Relaxed surfaces of Ti9Si12SSe2 (F222)

Miller indices refer to the conventional cell with roughly a = 5.0 Å, b = 14.9 Å, c = 38.7 Å. A slab's termination, or an adsorbate's site, needn't be the most stable one. Unless it was free, the lattice is the bulk crystal's, which may come from another functional.

A (102) slab (10 S, 20 Se, 120 Si and 90 Ti atoms), relaxed in r2SCAN with the first 84 atoms held:
240
Lattice="14.9295 0 0 -7.4647 19.9749 0 0 0 26.9932" pbc="T T F"
Ti -2.441 11.194 11.47
Ti 2.441 11.195 11.472
Ti 7.465 11.164 11.479
Si -1.24 5.272 11.712
Si 1.239 5.285 11.708
Si 3.732 5.278 11.709
Si 6.225 5.284 11.706
Si 8.704 5.271 11.708
Si 11.197 5.29 11.705
S 0 10.341 11.691
Se 4.986 10.298 11.701
Se 9.943 10.299 11.702
Se -2.479 8.436 12.181
Se 2.479 8.436 12.18
S 7.465 8.394 12.192
Si 3.732 13.445 12.177
Si 8.704 13.45 12.175
Si -3.732 13.457 12.174
Si -1.239 13.45 12.176
Si 1.24 13.463 12.174
Si 6.225 13.462 12.171
Ti 5.024 7.54 12.412
Ti 9.906 7.54 12.411
Ti 0 7.57 12.404
Si -4.976 16.325 12.721
Si 0 16.328 12.72
Si 4.976 16.325 12.721
Si 1.245 1.204 12.756
Si 6.22 1.205 12.758
Si 11.197 1.205 12.756
Ti 3.732 0.667 12.895
Ti 8.709 0.667 12.895
Ti 13.685 0.667 12.895
Ti -2.488 15.697 12.882
Ti 2.488 15.697 12.883
Ti 7.465 15.703 12.881
Ti 2.488 3.658 13.41
Ti 7.465 3.652 13.412
Ti 12.442 3.658 13.411
Ti -6.22 18.688 13.398
Ti -1.245 18.688 13.397
Ti 3.732 18.687 13.398
Si -3.732 18.149 13.536
Si 1.245 18.151 13.537
Si 6.22 18.15 13.535
Si 0 3.026 13.573
Si 4.976 3.03 13.572
Si 9.953 3.03 13.572
Ti 0 11.784 13.889
Ti 5.024 11.814 13.881
Ti 9.906 11.815 13.882
Si -1.239 5.904 14.116
Si 1.24 5.892 14.119
Si 3.732 5.91 14.116
Si 6.225 5.892 14.122
Si 8.704 5.905 14.118
Si 11.197 5.898 14.119
Se -2.479 10.919 14.112
Se 2.479 10.919 14.112
S 7.465 10.961 14.101
S 0 9.014 14.602
Se 4.986 9.056 14.591
Se 9.943 9.056 14.591
Si -3.732 14.065 14.587
Si -1.24 14.083 14.581
Si 1.239 14.07 14.585
Si 3.732 14.077 14.584
Si 6.225 14.071 14.587
Si 8.704 14.083 14.584
Ti -2.441 8.161 14.822
Ti 2.441 8.16 14.821
Ti 7.465 8.191 14.814
Si -2.489 16.945 15.131
Si 2.489 16.945 15.131
Si 7.465 16.949 15.13
Si 3.732 1.826 15.167
Si 8.709 1.824 15.166
Si 13.685 1.825 15.168
Ti 1.245 1.287 15.305
Ti 6.22 1.287 15.306
Ti 11.197 1.287 15.305
Ti -4.977 16.317 15.293
Ti 0 16.323 15.291
Ti 4.977 16.317 15.293
Si -4.329 13.091 7.063
Si 3.758 12.303 7.401
Si 6.229 12.405 7.432
Si 8.598 11.956 7.479
Si -0.067 15.069 7.747
Si 1.323 -0.002 7.794
Si 6.315 0.004 7.805
Si 4.948 14.88 7.785
Si -5.046 15.287 7.755
Si 3.818 19.934 7.805
Ti 2.481 14.465 8.139
Ti -2.53 14.553 8.14
Ti 7.517 14.49 8.19
Ti 1.272 19.408 8.214
Ti 6.244 19.386 8.224
Ti -3.711 19.472 8.202
Si 6.254 16.829 8.406
Si 1.275 16.866 8.419
Si -3.657 16.971 8.443
Si -0.019 1.81 8.519
Si 4.972 1.83 8.525
Si 9.943 1.791 8.519
Ti 3.766 17.442 8.587
Ti -6.201 17.513 8.615
Ti -1.189 17.501 8.62
Ti 2.479 2.331 8.713
Ti 7.466 2.339 8.714
Ti 12.434 2.322 8.712
Se -2.485 9.714 9.052
Se 2.424 9.751 9.06
Si -1.244 4.65 9.228
Si 3.73 4.647 9.228
Si 8.71 4.643 9.234
Ti 5.035 10.628 9.187
Si 11.191 4.648 9.278
Si 1.233 4.653 9.275
Si 6.211 4.661 9.275
S 7.428 9.695 9.337
Ti 9.82 10.502 9.253
Ti -0.014 10.459 9.428
Se 4.96 7.801 9.638
Se 9.929 7.781 9.629
Si -3.734 12.812 9.656
Si -1.245 12.84 9.677
Si 1.217 12.819 9.689
S 0.001 7.785 9.803
Si 3.73 12.839 9.764
Si 8.719 12.842 9.78
Si 6.239 12.864 9.801
Ti -2.439 6.99 10.099
Ti 2.435 6.984 10.106
Ti 7.449 7.043 10.179
Si -2.511 15.799 10.278
Si 2.467 15.77 10.271
Si 7.447 15.817 10.279
Si 3.784 0.678 10.369
Si 8.759 0.662 10.366
Si 13.732 0.662 10.363
Ti 1.278 0.074 10.451
Ti 6.254 0.068 10.458
Ti 11.231 0.052 10.456
Ti -4.976 15.1 10.469
Ti 0.001 15.124 10.467
Ti 4.98 15.106 10.474
Ti 1.245 18.082 10.939
Ti 6.221 18.09 10.943
Ti 0.004 2.994 11.03
Ti 4.983 3 11.032
Ti 9.959 2.993 11.029
Ti -3.728 18.11 10.954
Si 3.74 17.541 11.12
Si -6.206 17.567 11.132
Si -1.234 17.556 11.134
Si 2.487 2.484 11.183
Si 7.466 2.469 11.183
Si 12.441 2.472 11.18
Ti -3.682 19.32 15.833
Ti 1.288 19.317 15.839
Ti -0.013 4.242 15.862
Ti 4.963 4.252 15.857
Ti 9.94 4.253 15.856
Si -1.177 18.718 15.932
Si 3.806 18.704 15.949
Ti 6.27 19.303 15.855
Si 2.454 3.57 16.039
Si 7.427 3.568 16.035
Si 12.402 3.571 16.037
Si -6.142 18.688 15.958
Ti -2.456 12.425 16.271
Ti 2.457 12.425 16.271
Ti 7.464 12.377 16.26
S -0.003 11.511 16.398
Se 4.968 11.507 16.486
Se 9.957 11.507 16.486
Si -1.254 6.504 16.569
Si 1.237 6.516 16.561
Si 3.72 6.515 16.576
Si 6.218 6.518 16.559
Si 8.693 6.508 16.568
Si 11.191 6.525 16.568
Se -2.495 9.713 16.891
Se 2.484 9.714 16.891
S 7.46 9.66 16.857
Si 6.219 14.683 16.951
Si 8.717 14.675 16.96
Ti -0.008 8.799 17.112
Si -3.716 14.711 17.06
Si -1.239 14.724 17.126
Si 1.238 14.718 17.087
Si 3.712 14.713 17.085
Ti 5.006 8.786 17.17
Ti 9.906 8.785 17.168
Ti -2.499 17.042 17.607
Ti 2.483 17.044 17.605
Ti 3.737 1.869 17.688
Ti 8.714 1.886 17.688
Ti 13.695 1.874 17.685
Ti 7.466 16.964 17.658
Si -0.009 17.578 17.781
Si 1.249 2.482 17.877
Si 6.22 2.481 17.871
Si 11.201 2.476 17.873
Si -4.993 17.507 17.902
Si 4.97 17.509 17.894
Ti -6.196 19.926 18.088
Ti -1.227 19.919 18.093
Ti 3.772 19.909 18.097
Ti 2.446 4.883 18.174
Ti 7.421 4.877 18.174
Ti 12.398 4.882 18.175
Ti -0.005 12.704 18.359
Ti 5.081 12.945 18.532
Ti 9.841 12.944 18.53
Si -3.66 19.36 18.508
Si 1.334 19.398 18.491
Si 6.3 19.39 18.507
Si -0.067 4.324 18.568
Si 4.906 4.32 18.564
Si 9.885 4.316 18.56
S 7.463 12.181 18.861
Si -1.251 7.143 18.983
Si 1.215 7.136 18.96
Si 6.201 7.131 18.955
Si 8.692 7.144 18.975
Si 11.178 7.143 18.977
Si 3.713 7.155 19
Se -2.477 12.302 19.082
Se 2.47 12.305 19.083
Ti 7.459 9.49 19.162
Si 6.15 15.339 19.241
Si 8.764 15.335 19.241
Ti -2.435 9.453 19.281
Ti 2.424 9.453 19.281
S -0.005 10.164 19.376
Se 4.98 10.234 19.562
Se 9.939 10.233 19.561
